Relaxed crystal structures

MgSi3 (R-3m), relaxed in r2SCAN:
{"group": "R-3m", "cell": {"a": 3.737, "c": 38.528}, "sites": [["Mg", "6c", 0, 0, 0.0622], ["Si", "6c", 0, 0, 0.2206], ["Si", "6c", 0, 0, 0.3461], ["Si", "6c", 0, 0, 0.4694]]}

MgSi3 (P-3), relaxed in r2SCAN:
{"group": "P-3", "cell": {"a": 7.679, "c": 28.986}, "sites": [["Mg", "6g", 0.6593, -0.0202, 0.03], ["Si", "6g", 0.3296, -0.0046, 0.0653], ["Mg", "2c", 0, 0, 0.0971], ["Mg", "2d", "1/3", "2/3", 0.11], ["Mg", "2d", "2/3", "1/3", 0.0707], ["Mg", "6g", 0.4018, 0.1635, 0.1511], ["Si", "2c", 0, 0, 0.2051], ["Si", "6g", 0.5165, -0.0003, 0.2152], ["Si", "2d", "2/3", "1/3", 0.2466], ["Si", "6g", 0.1496, 0.3272, 0.2409], ["Si", "2d", "2/3", "1/3", 0.3266], ["Si", "6g", 0.1616, 0.3296, 0.3227], ["Si", "2d", "1/3", "2/3", 0.3486], ["Si", "6g", 0.3315, 0.1681, 0.3515], ["Si", "2d", "1/3", "2/3", 0.4309], ["Si", "6g", 0.3323, 0.1671, 0.4325], ["Si", "2c", 0, 0, 0.4597], ["Si", "6g", 0.4993, -0.0004, 0.4592]]}

MgSi3 (Cmcm), relaxed in r2SCAN:
{"group": "Cmcm", "cell": {"a": 80.344, "b": 6.459, "c": 6.404}, "sites": [["Si", "8f", 0, 0.1685, 0.0643], ["Si", "16h", 0.024, 0.6684, 0.0644], ["Si", "16h", 0.048, 0.1685, 0.0643], ["Si", "16h", 0.072, 0.6684, 0.0645], ["Si", "16h", 0.096, 0.1685, 0.0643], ["Si", "16h", 0.12, 0.6687, 0.0652], ["Si", "16h", 0.1443, 0.1778, 0.0654], ["Si", "8g", 0.1909, 0.7431, 0.25], ["Si", "8g", 0.2303, 0.2508, 0.25], ["Mg", "8e", 0.1737, 0, 0], ["Mg", "8e", 0.2113, 0, 0], ["Mg", "8e", 0.2502, 0, 0], ["Mg", "8e", 0.2898, 0, 0], ["Mg", "8e", 0.3326, 0, 0]]}

MgSi3 (P21/m), relaxed in r2SCAN:
{"group": "P2_1/m", "cell": {"a": 6.744, "b": 3.916, "c": 47.963, "beta": 87.51}, "sites": [["Mg", "2e", 0.6371, 0.25, 0.011], ["Mg", "2e", 0.958, 0.75, 0.0289], ["Mg", "2e", 0.447, 0.75, 0.0571], ["Mg", "2e", 0.1165, 0.25, 0.0748], ["Mg", "2e", 0.828, 0.75, 0.0963], ["Mg", "2e", 0.4972, 0.25, 0.1151], ["Mg", "2e", 0.9877, 0.25, 0.1411], ["Mg", "2e", 0.315, 0.75, 0.1613], ["Si", "2e", 0.2443, 0.25, 0.0221], ["Si", "2e", 0.7297, 0.25, 0.0638], ["Si", "2e", 0.211, 0.75, 0.1085], ["Si", "2e", 0.6943, 0.75, 0.1485], ["Si", "2e", 0.1656, 0.25, 0.1972], ["Si", "2e", 0.6733, 0.75, 0.1975], ["Si", "2e", 0.4979, 0.25, 0.2141], ["Si", "2e", -0.0028, 0.75, 0.2153], ["Si", "2e", 0.487, 0.25, 0.2635], ["Si", "2e", 0.9877, 0.75, 0.2644], ["Si", "2e", 0.8151, 0.25, 0.2798], ["Si", "2e", 0.3174, 0.75, 0.2798], ["Si", "2e", 0.8003, 0.25, 0.3291], ["Si", "2e", 0.3012, 0.75, 0.329], ["Si", "2e", 0.1297, 0.25, 0.3449], ["Si", "2e", 0.6297, 0.75, 0.3451], ["Si", "2e", 0.1146, 0.25, 0.3942], ["Si", "2e", 0.6146, 0.75, 0.3943], ["Si", "2e", 0.4434, 0.25, 0.4102], ["Si", "2e", 0.9437, 0.75, 0.4102], ["Si", "2e", 0.4284, 0.25, 0.4594], ["Si", "2e", 0.9286, 0.75, 0.4594], ["Si", "2e", 0.7575, 0.25, 0.4754], ["Si", "2e", 0.2575, 0.75, 0.4754]]}

MgSi3 (Pbcm), relaxed in r2SCAN:
{"group": "Pbcm", "cell": {"a": 39.974, "b": 6.639, "c": 6.195}, "sites": [["Si", "8e", 0.0241, 0.9169, 0.0614], ["Si", "8e", 0.0722, 0.4169, 0.0614], ["Si", "8e", 0.1203, 0.9168, 0.0615], ["Si", "8e", 0.1684, 0.4166, 0.0615], ["Si", "8e", 0.2166, 0.9165, 0.0607], ["Si", "8e", 0.2665, 0.4233, 0.0468], ["Si", "4d", 0.3048, 0.5061, 0.75], ["Si", "4d", 0.3815, -0.0018, 0.75], ["Si", "4d", 0.4605, 0.4996, 0.75], ["Mg", "4c", 0.3425, 0.25, 0], ["Mg", "4c", 0.4211, 0.25, 0], ["Mg", "4c", 0.5, 0.25, 0], ["Mg", "4c", 0.579, 0.25, 0], ["Mg", "4c", 0.6585, 0.25, 0]]}

Mg5Si6 (C2/m), no spin, relaxed in r2SCAN:
{"group": "C2/m", "cell": {"a": 15.015, "b": 4.089, "c": 6.871, "beta": 110.41}, "sites": [["Mg", "2a", 0, 0, 0], ["Mg", "4i", 0.3457, 0, 0.064], ["Mg", "4i", 0.4232, 0, 0.6279], ["Si", "4i", 0.0583, 0, 0.6699], ["Si", "4i", 0.1941, 0, 0.2624], ["Si", "4i", 0.2089, 0, 0.6337]]}

MgSi3 (P21/c), relaxed in r2SCAN:
{"group": "P2_1/c", "cell": {"a": 31.632, "b": 6.546, "c": 6.357, "beta": 95.54}, "sites": [["Si", "4e", 0.0308, 0.4173, 0.0784], ["Si", "4e", 0.0303, 0.4178, 0.451], ["Si", "4e", 0.0908, 0.9165, 0.1075], ["Si", "4e", 0.0926, 0.9185, 0.4811], ["Si", "4e", 0.1544, 0.4153, 0.1382], ["Si", "4e", 0.1513, 0.4195, 0.5094], ["Si", "4e", 0.2119, 0.916, 0.1635], ["Si", "4e", 0.217, 0.9222, 0.5414], ["Si", "4e", 0.2799, 0.3996, 0.2012], ["Si", "4e", 0.2742, 0.4368, 0.5696], ["Si", "4e", 0.3528, 0.5029, 0.1762], ["Si", "4e", 0.4502, -0.0002, 0.2266], ["Mg", "4e", 0.3105, 0.8059, 0.3562], ["Mg", "4e", 0.3968, 0.2471, 0.4454], ["Mg", "4e", 0.402, 0.7443, 0.4552], ["Mg", "4e", 0.4989, 0.2502, 0.4992]]}

MgSi3 (P-3), relaxed in r2SCAN:
{"group": "P-3", "cell": {"a": 7.795, "c": 15.057}, "sites": [["Mg", "6g", 0.7573, 0.0008, 0.0902], ["Si", "6g", 0.3973, -0.0044, 0.1024], ["Mg", "2d", "1/3", "2/3", 0.1586], ["Mg", "2d", "2/3", "1/3", 0.1341], ["Si", "2c", 0, 0, 0.2491], ["Si", "6g", 0.4762, 0.006, 0.2654], ["Si", "2d", "2/3", "1/3", 0.3261], ["Si", "6g", 0.1825, 0.3254, 0.3154], ["Si", "2d", "2/3", "1/3", 0.4821], ["Si", "6g", 0.1789, 0.33, 0.4724]]}

MgSi3 (P21/m), relaxed in r2SCAN:
{"group": "P2_1/m", "cell": {"a": 6.551, "b": 4.027, "c": 49.572, "beta": 87.02}, "sites": [["Mg", "2e", 0.5015, 0.75, 0.0231], ["Mg", "2e", 0.9803, 0.75, 0.0231], ["Mg", "2e", 0.4619, 0.25, 0.0692], ["Mg", "2e", 0.9836, 0.25, 0.0692], ["Mg", "2e", 0.4597, 0.75, 0.1154], ["Mg", "2e", 0.9497, 0.75, 0.1152], ["Mg", "2e", 0.4225, 0.25, 0.1624], ["Mg", "2e", 0.9512, 0.25, 0.162], ["Si", "2e", 0.241, 0.25, 0.0228], ["Si", "2e", 0.7226, 0.75, 0.0695], ["Si", "2e", 0.205, 0.25, 0.1147], ["Si", "2e", 0.6879, 0.75, 0.1597], ["Si", "2e", 0.1642, 0.25, 0.2078], ["Si", "2e", 0.6659, 0.75, 0.208], ["Si", "2e", 0.498, 0.25, 0.2244], ["Si", "2e", 0, 0.75, 0.2242], ["Si", "2e", 0.4786, 0.25, 0.272], ["Si", "2e", 0.978, 0.75, 0.2718], ["Si", "2e", 0.8126, 0.25, 0.2871], ["Si", "2e", 0.3117, 0.75, 0.2871], ["Si", "2e", 0.7938, 0.25, 0.3348], ["Si", "2e", 0.294, 0.75, 0.3348], ["Si", "2e", 0.1277, 0.25, 0.3501], ["Si", "2e", 0.6276, 0.75, 0.3501], ["Si", "2e", 0.1097, 0.25, 0.3977], ["Si", "2e", 0.6096, 0.75, 0.3978], ["Si", "2e", 0.4432, 0.25, 0.4132], ["Si", "2e", 0.9433, 0.75, 0.4131], ["Si", "2e", 0.4254, 0.25, 0.4608], ["Si", "2e", 0.9254, 0.75, 0.4608], ["Si", "2e", 0.759, 0.25, 0.4762], ["Si", "2e", 0.2589, 0.75, 0.4762]]}

MgSi3 (P21/m), relaxed in r2SCAN:
{"group": "P2_1/m", "cell": {"a": 6.548, "b": 4.007, "c": 24.854, "beta": 89.87}, "sites": [["Mg", "2e", 0.5055, 0.75, 0.046], ["Mg", "2e", 0.994, 0.75, 0.0457], ["Mg", "2e", 0.4846, 0.25, 0.1395], ["Mg", "2e", 1.0141, 0.25, 0.1387], ["Si", "2e", 0.2498, 0.25, 0.0443], ["Si", "2e", 0.7493, 0.75, 0.1348], ["Si", "2e", 0.2438, 0.25, 0.2302], ["Si", "2e", 0.7454, 0.75, 0.2308], ["Si", "2e", 0.583, 0.25, 0.2635], ["Si", "2e", 0.0853, 0.75, 0.263], ["Si", "2e", 0.5817, 0.25, 0.3583], ["Si", "2e", 0.0813, 0.75, 0.3578], ["Si", "2e", 0.921, 0.25, 0.3888], ["Si", "2e", 0.4201, 0.75, 0.3889], ["Si", "2e", 0.9197, 0.25, 0.4844], ["Si", "2e", 0.4197, 0.75, 0.4845]]}

MgSi3 (P21/m), no spin, relaxed in r2SCAN:
{"group": "P2_1/m", "cell": {"a": 5.414, "b": 3.755, "c": 77.628, "beta": 89.62}, "sites": [["Mg", "2e", 0.0211, 0.25, 0.7816], ["Mg", "2e", 0.6285, 0.25, 0.8314], ["Mg", "2e", 0.2282, 0.25, 0.8815], ["Mg", "2e", 0.8285, 0.25, 0.9314], ["Mg", "2e", 0.43, 0.25, 0.9813], ["Mg", "2e", 0.0303, 0.25, 0.0312], ["Mg", "2e", 0.6322, 0.25, 0.081], ["Mg", "2e", 0.2325, 0.25, 0.1309], ["Mg", "2e", 0.8352, 0.25, 0.1808], ["Mg", "2e", 0.4598, 0.25, 0.2306], ["Si", "2e", 0.4562, 0.25, 0.7988], ["Si", "2e", 0.0594, 0.25, 0.8488], ["Si", "2e", 0.6585, 0.25, 0.8986], ["Si", "2e", 0.2606, 0.25, 0.9485], ["Si", "2e", 0.8614, 0.25, 0.9984], ["Si", "2e", 0.462, 0.25, 0.0482], ["Si", "2e", 0.0638, 0.25, 0.0981], ["Si", "2e", 0.6627, 0.25, 0.1481], ["Si", "2e", 0.2644, 0.25, 0.1981], ["Si", "2e", 0.8885, 0.25, 0.2492], ["Si", "2e", 0.6517, 0.25, 0.2751], ["Si", "2e", 0.8917, 0.25, 0.3002], ["Si", "2e", 0.6437, 0.25, 0.3252], ["Si", "2e", 0.8871, 0.25, 0.3502], ["Si", "2e", 0.639, 0.25, 0.3752], ["Si", "2e", 0.8823, 0.25, 0.4002], ["Si", "2e", 0.6342, 0.25, 0.4251], ["Si", "2e", 0.8776, 0.25, 0.4501], ["Si", "2e", 0.6295, 0.25, 0.475], ["Si", "2e", 0.8729, 0.25, 0.5], ["Si", "2e", 0.6247, 0.25, 0.5249], ["Si", "2e", 0.8682, 0.25, 0.5499], ["Si", "2e", 0.62, 0.25, 0.5749], ["Si", "2e", 0.8634, 0.25, 0.5998], ["Si", "2e", 0.6153, 0.25, 0.6247], ["Si", "2e", 0.8586, 0.25, 0.6497], ["Si", "2e", 0.6104, 0.25, 0.6746], ["Si", "2e", 0.8539, 0.25, 0.6996], ["Si", "2e", 0.604, 0.25, 0.7244], ["Si", "2e", 0.8424, 0.25, 0.7496]]}
